Relaxed structures: Fm-3m HfN(100) on F-43m BeS(100)

5 cells of HfN(100) on 4 of BeS(100), with [031] along [01-1]; the film is strained by −3.6% and −3.6% in the plane and +1.2% along its normal. The learned potential PET-MAD placed the film on the substrate, for up to three pairs of terminations. DFT then relaxed up to 6 Å on each side of the interface, with the rest of the substrate held and the rest of the film rigid, and the same atoms of each slab alone.

The strained slab of Fm-3m HfN(100) alone (30 Hf and 30 N atoms), relaxed in r2SCAN+rVV10:
60
Lattice="0 6.8798 0 -6.8798 0 0 0 0 25.6" pbc="T T F"
N -4.952 1.295 6.974
N -2.2 2.671 6.974
N -6.328 4.047 6.974
N -3.576 5.423 6.974
N -0.824 6.798 6.975
Hf -2.888 0.607 7.174
Hf -0.136 1.983 7.174
Hf -4.264 3.359 7.174
Hf -1.512 4.735 7.174
Hf -5.64 6.111 7.174
N -2.888 0.607 9.347
N -0.136 1.983 9.347
N -4.264 3.359 9.347
N -1.512 4.735 9.347
N -5.64 6.111 9.347
Hf -4.952 1.295 9.365
Hf -2.2 2.671 9.364
Hf -6.328 4.047 9.364
Hf -3.576 5.422 9.365
Hf -0.824 6.799 9.365
Hf -2.888 0.607 11.635
Hf -0.136 1.983 11.635
Hf -4.264 3.358 11.635
Hf -1.512 4.735 11.635
Hf -5.64 6.111 11.635
N -4.952 1.295 11.657
N -2.2 2.671 11.657
N -6.328 4.047 11.657
N -3.576 5.422 11.658
N -0.824 6.798 11.658
N -2.888 0.607 13.938
Hf -4.952 1.295 13.938
N -0.136 1.983 13.938
Hf -2.2 2.671 13.938
N -4.264 3.359 13.938
Hf -6.328 4.047 13.938
N -1.512 4.735 13.938
Hf -3.576 5.423 13.938
N -5.64 6.111 13.938
Hf -0.824 6.799 13.938
Hf -2.887 0.606 16.221
N -4.95 1.295 16.224
Hf -0.135 1.982 16.221
N -2.198 2.671 16.224
Hf -4.263 3.358 16.221
N -6.326 4.047 16.224
Hf -1.511 4.734 16.221
N -3.574 5.423 16.224
Hf -5.639 6.11 16.221
N -0.822 6.798 16.224
Hf -4.947 1.296 18.402
Hf -2.196 2.672 18.402
Hf -6.323 4.048 18.402
Hf -3.571 5.424 18.402
Hf -0.82 6.8 18.402
N -2.883 0.608 18.646
N -0.131 1.984 18.646
N -4.259 3.36 18.646
N -1.507 4.736 18.646
N -5.635 6.112 18.646

The interface (32 Be, 30 Hf, 30 N and 32 S atoms), relaxed in r2SCAN+rVV10:
124
Lattice="0 6.8798 0 -6.8798 0 0 0 0 48" pbc="T T F"
S -3.443 1.724 7.37
S -0.003 5.164 7.37
Be -4.734 1.718 8.794
Be -2.154 1.718 8.795
Be -5.594 5.158 8.795
Be -1.294 5.158 8.794
S -5.16 3.438 9.886
S -1.725 3.438 9.888
S -5.164 6.878 9.888
S -1.72 6.878 9.886
Be -0.003 0.022 11.114
Be -0.002 3.415 11.109
Be -3.442 3.462 11.114
Be -3.442 6.855 11.109
S -3.44 1.717 12.306
S 0 1.721 12.329
S -3.44 5.16 12.329
S 0 5.157 12.306
Be -5.16 1.72 13.526
Be -1.72 1.72 13.526
Be -5.16 5.16 13.526
Be -1.72 5.16 13.526
S -5.16 0 14.742
S -1.72 0 14.742
S -5.16 3.44 14.742
S -1.72 3.44 14.742
Be -3.44 0 15.959
Be 0 0 15.959
Be -3.44 3.44 15.959
Be 0 3.44 15.959
S -3.44 1.72 17.175
S 0 1.72 17.175
S -3.44 5.16 17.175
S 0 5.16 17.175
Be -5.16 1.72 18.391
Be -1.72 1.72 18.391
Be -5.16 5.16 18.391
Be -1.72 5.16 18.391
S -5.16 0 19.607
S -1.72 0 19.607
S -5.16 3.44 19.607
S -1.72 3.44 19.607
Be -3.44 0 20.823
Be 0 0 20.823
Be -3.44 3.44 20.823
Be 0 3.44 20.823
S -3.44 1.72 22.018
S 0 1.72 22.038
S -3.44 5.16 22.045
S 0 5.16 22.059
Be -5.148 1.722 23.238
Be -1.731 1.718 23.238
Be -1.731 5.149 23.275
Be -5.149 5.17 23.274
S -5.175 0.026 24.49
S -1.811 0.007 24.474
S -5.07 3.433 24.475
S -1.705 3.414 24.491
Be -0.08 0.324 25.453
Be -6.8 3.117 25.455
Be -3.494 0.153 25.816
Be -3.386 3.287 25.816
S 0.001 1.719 26.842
S -3.441 5.16 26.815
Hf -3.442 1.722 28.662
Hf -6.215 0.392 29.039
Hf -0.67 3.05 29.037
Hf -4.791 4.501 29.01
Hf -2.094 5.822 29.01
N -0.003 5.161 29.064
N -1.466 0.999 29.21
N -5.419 2.444 29.21
N -2.733 3.701 29.208
N -4.152 6.621 29.208
N -6.205 0.343 31.327
N -0.68 3.1 31.327
N -4.816 4.491 31.312
N -2.068 5.832 31.312
Hf -1.404 1.031 31.396
N -3.442 1.721 31.405
Hf -5.481 2.412 31.396
Hf -2.755 3.758 31.4
Hf -0.003 5.161 31.376
Hf -4.13 6.565 31.4
Hf -6.191 0.349 33.658
N -1.378 1.034 33.725
Hf -3.442 1.722 33.7
N -5.507 2.41 33.725
Hf -0.693 3.094 33.658
N -2.754 3.788 33.729
Hf -4.815 4.471 33.658
N -0.002 5.161 33.715
Hf -2.07 5.852 33.658
N -4.13 6.535 33.729
N -6.194 0.346 35.988
Hf -1.378 1.034 35.988
N -3.442 1.722 35.988
Hf -5.506 2.41 35.988
N -0.69 3.098 35.988
Hf -2.754 3.786 35.988
N -4.818 4.474 35.988
Hf -0.002 5.162 35.988
N -2.066 5.85 35.988
Hf -4.13 6.538 35.988
Hf -6.193 0.345 38.27
N -1.376 1.034 38.274
Hf -3.441 1.721 38.27
N -5.503 2.409 38.274
Hf -0.689 3.097 38.27
N -2.752 3.785 38.274
Hf -4.817 4.473 38.27
N 0 5.161 38.274
Hf -2.065 5.849 38.27
N -4.128 6.537 38.274
Hf -1.373 1.035 40.452
Hf -5.501 2.411 40.452
Hf -2.749 3.787 40.452
Hf -6.877 5.163 40.452
Hf -4.125 6.539 40.452
N -6.189 0.347 40.695
N -3.437 1.723 40.695
N -0.685 3.099 40.695
N -4.813 4.475 40.695
N -2.061 5.851 40.695
